Relaxed crystal structures

Co2Ru5 (R-3m), relaxed in r2SCAN:
{"group": "R-3m", "cell": {"a": 2.663, "c": 44.255}, "sites": [["Co", "6c", 0, 0, 0.1877], ["Ru", "3a", 0, 0, 0], ["Ru", "6c", 0, 0, 0.0969], ["Ru", "6c", 0, 0, 0.3827]]}

Co2Ru5 (P-6), relaxed in r2SCAN:
{"group": "P-6", "cell": {"a": 7.019, "c": 4.178}, "sites": [["Co", "1a", 0, 0, 0], ["Ru", "3j", 0.2896, 0.8641, 0], ["Ru", "3j", 0.4335, 0.2871, 0], ["Ru", "1d", "1/3", "2/3", 0.5], ["Co", "3k", 0.6237, 0.5238, 0.5], ["Ru", "3k", 0.0435, 0.809, 0.5]]}

Co2Ru5 (P-3m1), relaxed in r2SCAN:
{"group": "P-3m1", "cell": {"a": 2.676, "c": 145.083}, "sites": [["Co", "2d", "1/3", "2/3", 0.0066], ["Co", "2d", "2/3", "1/3", 0.0195], ["Co", "2d", "1/3", "2/3", 0.0327], ["Co", "2d", "2/3", "1/3", 0.0456], ["Co", "2d", "1/3", "2/3", 0.0588], ["Co", "2d", "2/3", "1/3", 0.0717], ["Co", "2d", "1/3", "2/3", 0.0849], ["Co", "2d", "2/3", "1/3", 0.0978], ["Co", "2d", "1/3", "2/3", 0.111], ["Co", "2d", "2/3", "1/3", 0.1239], ["Ru", "2d", "1/3", "2/3", 0.1382], ["Ru", "2d", "2/3", "1/3", 0.1527], ["Ru", "2d", "1/3", "2/3", 0.1675], ["Ru", "2d", "2/3", "1/3", 0.1823], ["Ru", "2d", "1/3", "2/3", 0.1971], ["Ru", "2d", "2/3", "1/3", 0.2119], ["Ru", "2d", "1/3", "2/3", 0.2266], ["Ru", "2d", "2/3", "1/3", 0.2414], ["Ru", "2d", "1/3", "2/3", 0.2562], ["Ru", "2d", "2/3", "1/3", 0.271], ["Ru", "2d", "1/3", "2/3", 0.2857], ["Ru", "2d", "2/3", "1/3", 0.3005], ["Ru", "2d", "1/3", "2/3", 0.3153], ["Ru", "2d", "2/3", "1/3", 0.3301], ["Ru", "2d", "1/3", "2/3", 0.3449], ["Ru", "2d", "2/3", "1/3", 0.3596], ["Ru", "2d", "1/3", "2/3", 0.3744], ["Ru", "2d", "2/3", "1/3", 0.3892], ["Ru", "2d", "1/3", "2/3", 0.404], ["Ru", "2d", "2/3", "1/3", 0.4187], ["Ru", "2d", "1/3", "2/3", 0.4335], ["Ru", "2d", "2/3", "1/3", 0.4483], ["Ru", "2d", "1/3", "2/3", 0.4631], ["Ru", "2d", "2/3", "1/3", 0.4778], ["Ru", "2d", "1/3", "2/3", 0.4926]]}

Co2Ru5 (Cmcm), relaxed in r2SCAN:
{"group": "Cmcm", "cell": {"a": 2.702, "b": 157.506, "c": 4.225}, "sites": [["Co", "4c", 0, 0.4443, 0.25], ["Co", "4c", 0, 0.9564, 0.25], ["Co", "4c", 0, 0.4687, 0.25], ["Co", "4c", 0, 0.9812, 0.25], ["Co", "4c", 0, 0.4938, 0.25], ["Co", "4c", 0, 0.0064, 0.25], ["Co", "4c", 0, 0.5191, 0.25], ["Co", "4c", 0, 0.0319, 0.25], ["Co", "4c", 0, 0.5449, 0.25], ["Co", "4c", 0, 0.0583, 0.25], ["Ru", "4c", 0, 0.5735, 0.25], ["Ru", "4c", 0, 0.0884, 0.25], ["Ru", "4c", 0, 0.6034, 0.25], ["Ru", "4c", 0, 0.1183, 0.25], ["Ru", "4c", 0, 0.6332, 0.25], ["Ru", "4c", 0, 0.1481, 0.25], ["Ru", "4c", 0, 0.663, 0.25], ["Ru", "4c", 0, 0.1779, 0.25], ["Ru", "4c", 0, 0.6929, 0.25], ["Ru", "4c", 0, 0.2078, 0.25], ["Ru", "4c", 0, 0.7227, 0.25], ["Ru", "4c", 0, 0.2376, 0.25], ["Ru", "4c", 0, 0.7525, 0.25], ["Ru", "4c", 0, 0.2674, 0.25], ["Ru", "4c", 0, 0.7823, 0.25], ["Ru", "4c", 0, 0.2972, 0.25], ["Ru", "4c", 0, 0.8121, 0.25], ["Ru", "4c", 0, 0.327, 0.25], ["Ru", "4c", 0, 0.842, 0.25], ["Ru", "4c", 0, 0.3569, 0.25], ["Ru", "4c", 0, 0.8718, 0.25], ["Ru", "4c", 0, 0.3867, 0.25], ["Ru", "4c", 0, 0.9016, 0.25], ["Ru", "4c", 0, 0.4164, 0.25], ["Ru", "4c", 0, 0.9311, 0.25]]}

Co2Ru5 (C2/m), relaxed in r2SCAN:
{"group": "C2/m", "cell": {"a": 9.69, "b": 2.703, "c": 68.446, "beta": 93.53}, "sites": [["Co", "4i", 0.1537, 0, 0.0051], ["Co", "4i", 0.4747, 0, 0.0192], ["Co", "4i", 0.7835, 0, 0.0301], ["Co", "4i", 0.0997, 0, 0.0432], ["Co", "4i", 0.4133, 0, 0.0557], ["Co", "4i", 0.7215, 0, 0.0673], ["Co", "4i", 0.0449, 0, 0.0814], ["Co", "4i", 0.3446, 0, 0.0913], ["Co", "4i", 0.6781, 0, 0.1074], ["Co", "4i", 0.9736, 0, 0.1145], ["Ru", "4i", 0.3162, 0, 0.1363], ["Ru", "4i", 0.5911, 0, 0.1422], ["Ru", "4i", 0.9447, 0, 0.1666], ["Ru", "4i", 0.2178, 0, 0.1716], ["Ru", "4i", 0.5755, 0, 0.1967], ["Ru", "4i", 0.8467, 0, 0.2018], ["Ru", "4i", 0.2041, 0, 0.2268], ["Ru", "4i", 0.4756, 0, 0.2318], ["Ru", "4i", 0.8332, 0, 0.2569], ["Ru", "4i", 0.1046, 0, 0.2619], ["Ru", "4i", 0.4619, 0, 0.2869], ["Ru", "4i", 0.7333, 0, 0.292], ["Ru", "4i", 0.0908, 0, 0.317], ["Ru", "4i", 0.3622, 0, 0.322], ["Ru", "4i", 0.7197, 0, 0.3471], ["Ru", "4i", 0.9912, 0, 0.3521], ["Ru", "4i", 0.3487, 0, 0.3772], ["Ru", "4i", 0.6201, 0, 0.3822], ["Ru", "4i", 0.9775, 0, 0.4073], ["Ru", "4i", 0.249, 0, 0.4123], ["Ru", "4i", 0.6064, 0, 0.4373], ["Ru", "4i", 0.8779, 0, 0.4423], ["Ru", "4i", 0.2354, 0, 0.4674], ["Ru", "4i", 0.5068, 0, 0.4724], ["Ru", "4i", 0.8643, 0, 0.4975]]}

Co2Ru5 (Cm), relaxed in r2SCAN:
{"group": "Cm", "cell": {"a": 9.692, "b": 2.703, "c": 75.158, "beta": 91.98}, "sites": [["Co", "2a", 0.1005, 0, 0.7422], ["Co", "2a", 0.446, 0, 0.7601], ["Co", "2a", 0.7351, 0, 0.7667], ["Co", "2a", 0.0676, 0, 0.7815], ["Co", "2a", 0.3639, 0, 0.7899], ["Co", "2a", 0.689, 0, 0.8035], ["Co", "2a", 0.9917, 0, 0.8127], ["Co", "2a", 0.3115, 0, 0.8253], ["Co", "2a", 0.6177, 0, 0.8354], ["Co", "2a", 0.9332, 0, 0.8473], ["Co", "2a", 0.2428, 0, 0.8581], ["Co", "2a", 0.5548, 0, 0.8693], ["Co", "2a", 0.8679, 0, 0.8808], ["Co", "2a", 0.1765, 0, 0.8913], ["Co", "2a", 0.4931, 0, 0.9034], ["Co", "2a", 0.7985, 0, 0.9133], ["Co", "2a", 0.1192, 0, 0.9261], ["Co", "2a", 0.421, 0, 0.9352], ["Co", "2a", 0.7475, 0, 0.9488], ["Co", "2a", 0.043, 0, 0.9572], ["Co", "2a", 0.3746, 0, 0.9722], ["Co", "2a", 0.6668, 0, 0.9786], ["Ru", "2a", 0.0055, 0, -0.0015], ["Ru", "2a", 0.2792, 0, 0.0038], ["Ru", "2a", 0.6284, 0, 0.026], ["Ru", "2a", 0.9005, 0, 0.0306], ["Ru", "2a", 0.2533, 0, 0.0534], ["Ru", "2a", 0.5236, 0, 0.058], ["Ru", "2a", 0.8761, 0, 0.0808], ["Ru", "2a", 0.1468, 0, 0.0853], ["Ru", "2a", 0.4995, 0, 0.1081], ["Ru", "2a", 0.7699, 0, 0.1127], ["Ru", "2a", 0.1224, 0, 0.1355], ["Ru", "2a", 0.3928, 0, 0.14], ["Ru", "2a", 0.7455, 0, 0.1628], ["Ru", "2a", 0.016, 0, 0.1674], ["Ru", "2a", 0.3687, 0, 0.1902], ["Ru", "2a", 0.6391, 0, 0.1947], ["Ru", "2a", 0.9918, 0, 0.2175], ["Ru", "2a", 0.2622, 0, 0.2221], ["Ru", "2a", 0.6149, 0, 0.2449], ["Ru", "2a", 0.8853, 0, 0.2494], ["Ru", "2a", 0.238, 0, 0.2723], ["Ru", "2a", 0.5084, 0, 0.2768], ["Ru", "2a", 0.8611, 0, 0.2996], ["Ru", "2a", 0.1316, 0, 0.3042], ["Ru", "2a", 0.4842, 0, 0.327], ["Ru", "2a", 0.7546, 0, 0.3315], ["Ru", "2a", 0.1073, 0, 0.3543], ["Ru", "2a", 0.3778, 0, 0.3589], ["Ru", "2a", 0.7304, 0, 0.3817], ["Ru", "2a", 1.0009, 0, 0.3862], ["Ru", "2a", 0.3535, 0, 0.409], ["Ru", "2a", 0.624, 0, 0.4136], ["Ru", "2a", 0.9766, 0, 0.4364], ["Ru", "2a", 0.2471, 0, 0.4409], ["Ru", "2a", 0.5997, 0, 0.4637], ["Ru", "2a", 0.8702, 0, 0.4683], ["Ru", "2a", 0.2228, 0, 0.4911], ["Ru", "2a", 0.4933, 0, 0.4956], ["Ru", "2a", 0.846, 0, 0.5184], ["Ru", "2a", 0.1164, 0, 0.523], ["Ru", "2a", 0.469, 0, 0.5458], ["Ru", "2a", 0.7395, 0, 0.5503], ["Ru", "2a", 0.0922, 0, 0.5732], ["Ru", "2a", 0.3627, 0, 0.5777], ["Ru", "2a", 0.7153, 0, 0.6005], ["Ru", "2a", 0.9857, 0, 0.6051], ["Ru", "2a", 0.3384, 0, 0.6279], ["Ru", "2a", 0.609, 0, 0.6324], ["Ru", "2a", 0.9615, 0, 0.6552], ["Ru", "2a", 0.2321, 0, 0.6598], ["Ru", "2a", 0.5838, 0, 0.6825], ["Ru", "2a", 0.8561, 0, 0.6873], ["Ru", "2a", 0.2069, 0, 0.7098], ["Ru", "2a", 0.4793, 0, 0.7148], ["Ru", "2a", 0.8238, 0, 0.7358]]}

Co2Ru5 (C2/m), relaxed in r2SCAN:
{"group": "C2/m", "cell": {"a": 157.06, "b": 2.693, "c": 4.241, "beta": 91.26}, "sites": [["Co", "4i", 0.1881, 0, 0.4075], ["Co", "4i", 0.7001, 0, 0.3071], ["Co", "4i", 0.2125, 0, 0.332], ["Co", "4i", 0.7249, 0, 0.457], ["Co", "4i", 0.2374, 0, 0.606], ["Co", "4i", 0.7501, 0, 0.7506], ["Co", "4i", 0.2627, 0, 0.8963], ["Co", "4i", 0.7755, 0, 0.047], ["Co", "4i", 0.2882, 0, 0.1736], ["Co", "4i", 0.801, 0, 0.177], ["Ru", "4i", 0.3154, 0, 0.0994], ["Ru", "4i", 0.8304, 0, 0.112], ["Ru", "4i", 0.3455, 0, 0.1248], ["Ru", "4i", 0.8604, 0, 0.1367], ["Ru", "4i", 0.3754, 0, 0.1489], ["Ru", "4i", 0.8904, 0, 0.1611], ["Ru", "4i", 0.4053, 0, 0.1732], ["Ru", "4i", 0.9203, 0, 0.1853], ["Ru", "4i", 0.4352, 0, 0.1975], ["Ru", "4i", 0.9502, 0, 0.2096], ["Ru", "4i", 0.4651, 0, 0.2217], ["Ru", "4i", 0.9801, 0, 0.2338], ["Ru", "4i", 0.495, 0, 0.246], ["Ru", "4i", 0.01, 0, 0.2581], ["Ru", "4i", 0.5249, 0, 0.2702], ["Ru", "4i", 0.0399, 0, 0.2823], ["Ru", "4i", 0.5548, 0, 0.2945], ["Ru", "4i", 0.0698, 0, 0.3066], ["Ru", "4i", 0.5848, 0, 0.3187], ["Ru", "4i", 0.0997, 0, 0.3309], ["Ru", "4i", 0.6147, 0, 0.343], ["Ru", "4i", 0.1296, 0, 0.3552], ["Ru", "4i", 0.6445, 0, 0.3673], ["Ru", "4i", 0.1596, 0, 0.3798], ["Ru", "4i", 0.6743, 0, 0.3905]]}

Co2Ru5 (Cmc21), relaxed in r2SCAN:
{"group": "Cmc2_1", "cell": {"a": 2.704, "b": 94.059, "c": 4.231}, "sites": [["Co", "4a", 0, 0.1892, 0], ["Co", "4a", 0, 0.2071, 0.5874], ["Co", "4a", 0, 0.2301, 0.081], ["Co", "4a", 0, 0.2492, 0.4941], ["Co", "4a", 0, 0.2715, 0.0904], ["Co", "4a", 0, 0.2909, 0.6033], ["Ru", "4a", 0, 0.0083, 0.5046], ["Ru", "4a", 0, 0.0416, 0.0046], ["Ru", "4a", 0, 0.0582, 0.5046], ["Ru", "4a", 0, 0.0915, 0.0046], ["Ru", "4a", 0, 0.1081, 0.5045], ["Ru", "4a", 0, 0.1415, 0.0043], ["Ru", "4a", 0, 0.1581, 0.5043], ["Ru", "4a", 0, 0.3167, 1.0039], ["Ru", "4a", 0, 0.334, 0.5056], ["Ru", "4a", 0, 0.367, 0.0047], ["Ru", "4a", 0, 0.3836, 0.5045], ["Ru", "4a", 0, 0.4168, 0.0046], ["Ru", "4a", 0, 0.4334, 0.5046], ["Ru", "4a", 0, 0.4667, 0.0046], ["Ru", "4a", 0, 0.4833, 0.5046]]}
